Relaxed crystal structures

MoCr3Ge4 (R3), relaxed in PBEsol:
{"group": "R3", "cell": {"a": 6.752, "c": 8.294}, "sites": [["Mo", "3a", 0, 0, 0.136], ["Cr", "9b", 0.3516, 0.4213, 0.2895], ["Ge", "3a", 0, 0, 0.838], ["Ge", "9b", 0.301, 0.8972, 0.0573]]}

Mo3Cr23Fe2Zn2 (Amm2), relaxed in PBEsol:
{"group": "Amm2", "cell": {"a": 2.868, "b": 4.063, "c": 60.419}, "sites": [["Fe", "2a", 0, 0, 0.0188], ["Zn", "2b", 0.5, 0, 0.5175], ["Mo", "2a", 0, 0, 0.5553], ["Mo", "2b", 0.5, 0, 0.0536], ["Cr", "2a", 0, 0, 0.0908], ["Cr", "2b", 0.5, 0, 0.5903], ["Cr", "2a", 0, 0, 0.623], ["Cr", "2b", 0.5, 0, 0.1227], ["Cr", "2a", 0, 0, 0.1555], ["Cr", "2b", 0.5, 0, 0.6553], ["Cr", "2a", 0, 0, 0.6879], ["Cr", "2b", 0.5, 0, 0.1878], ["Cr", "2a", 0, 0, 0.2204], ["Cr", "2b", 0.5, 0, 0.7203], ["Cr", "2a", 0, 0, 0.7529], ["Cr", "2b", 0.5, 0, 0.2529], ["Cr", "2a", 0, 0, 0.2853], ["Cr", "2b", 0.5, 0, 0.7854], ["Cr", "2a", 0, 0, 0.8178], ["Cr", "2b", 0.5, 0, 0.318], ["Cr", "2a", 0, 0, 0.3502], ["Cr", "2b", 0.5, 0, 0.8505], ["Cr", "2a", 0, 0, 0.8827], ["Cr", "2b", 0.5, 0, 0.3831], ["Cr", "2a", 0, 0, 0.4149], ["Cr", "2b", 0.5, 0, 0.9157], ["Cr", "2a", 0, 0, 0.948], ["Mo", "2b", 0.5, 0, 0.4508], ["Fe", "2a", 0, 0, 0.484], ["Zn", "2b", 0.5, 0, 0.9842]]}
